Relaxed structures: SrHf0.5Ti0.5O3/LaScO3 on BaSn0.5Ge0.5O3(001)

Each layer is strained to the substrate's lattice, and an alloy is one ordered cell. In a superlattice, the layers' middles were held while the interfaces relaxed.

A superlattice of the two layers (Hf6La11O72Sc11Sr13Ti7), relaxed in r2SCAN:
120
Lattice="5.692 0 0 0 5.692 0 -0.029 0 48.2461" pbc="T T T"
Ti 2.781 2.825 0.008
Sc 0.011 5.663 0.004
O 4.075 1.312 0.398
O 4.381 4.072 0.402
O 0.502 0.146 2.038
La 5.631 2.646 1.997
O 2.361 2.961 1.99
La 2.874 5.495 1.991
O 3.999 1.155 3.635
O 4.529 3.999 3.633
Sc 5.677 0.003 4.06
Sc 2.854 2.846 4.059
O 1.158 1.693 4.469
O 1.685 4.535 4.455
La 2.784 0.221 6.096
O 3.393 2.68 6.097
La 0.058 3.067 6.1
O 5.14 5.524 6.102
O 1.17 1.681 7.721
O 1.676 4.527 7.721
Sc 0 0 8.146
Sc 2.846 2.846 8.146
O 4.016 1.165 8.571
O 4.522 4.011 8.571
O 0.551 0.165 10.183
La 5.635 2.623 10.183
O 2.295 3.011 10.183
La 2.903 5.469 10.183
O 4.016 1.165 11.794
O 4.522 4.011 11.794
Sc 0 0 12.219
Sc 2.846 2.846 12.219
O 1.17 1.681 12.644
O 1.676 4.527 12.644
La 2.789 0.223 14.256
O 3.397 2.681 14.256
La 0.057 3.069 14.256
O 5.141 5.527 14.256
O 1.17 1.681 15.861
O 1.674 4.526 15.866
Sc -0.003 0.003 16.291
Sc 2.846 2.845 16.294
O 4.012 1.162 16.72
O 4.52 4.013 16.726
O 0.545 0.168 18.321
La 5.632 2.629 18.346
O 2.305 2.998 18.324
La 2.899 5.471 18.341
O 4.011 1.171 19.958
O 4.507 4.002 19.992
Sc 0.012 5.687 20.347
Sc 2.815 2.837 20.357
O 1.124 1.708 20.743
O 1.615 4.47 20.726
La 0.056 3.052 22.327
Sr 2.802 0.174 22.359
O 5.27 5.552 22.405
O 3.296 2.791 22.475
O 1.289 1.624 24.076
O 1.55 4.353 24.107
Hf -0.014 0.051 24.392
Ti 2.892 2.89 24.364
O 4.096 1.348 24.66
O 4.338 4.123 24.666
O 2.509 2.878 26.317
O 0.329 0.037 26.433
Sr -0.013 2.799 26.403
Sr 2.864 5.631 26.406
O 4.243 1.331 28.14
O 4.361 4.247 28.135
Ti -0.001 0.001 28.37
Hf 2.84 2.845 28.359
O 1.321 1.451 28.599
O 1.438 4.366 28.593
O 5.373 5.671 30.297
Sr 2.819 0.05 30.362
O 3.147 2.827 30.406
Sr 0.01 2.896 30.357
O 1.377 1.53 32.118
O 1.522 4.308 32.118
Hf -0.011 0 32.342
Ti 2.835 2.846 32.342
O 4.148 1.384 32.566
O 4.292 4.162 32.565
Sr 5.66 2.791 34.332
O 2.524 2.871 34.275
Sr 2.851 5.637 34.328
O 0.295 0.025 34.385
O 4.219 1.316 36.094
O 4.364 4.23 36.094
Ti -0.016 0 36.318
Hf 2.83 2.846 36.318
O 1.297 1.462 36.542
O 1.442 4.376 36.541
Sr 2.81 0.055 38.308
Sr 0 2.901 38.304
O 5.366 5.667 38.251
O 3.136 2.821 38.361
O 1.366 1.534 40.075
O 1.517 4.309 40.078
Ti 2.827 2.843 40.298
Hf -0.018 5.69 40.31
O 4.133 1.381 40.521
O 4.285 4.156 40.523
O 2.518 2.867 42.245
O 0.285 0.031 42.348
Sr 5.652 2.787 42.294
Sr 2.841 5.635 42.292
O 4.199 1.309 44.065
O 4.367 4.216 44.061
Ti 5.657 0.012 44.319
Hf 2.823 2.856 44.282
O 1.28 1.482 44.527
O 1.454 4.39 44.521
O 5.338 5.647 46.214
Sr 2.796 0.087 46.265
Sr -0.007 2.944 46.259
O 3.165 2.801 46.356
O 1.295 1.637 48.036
O 1.625 4.391 48.043
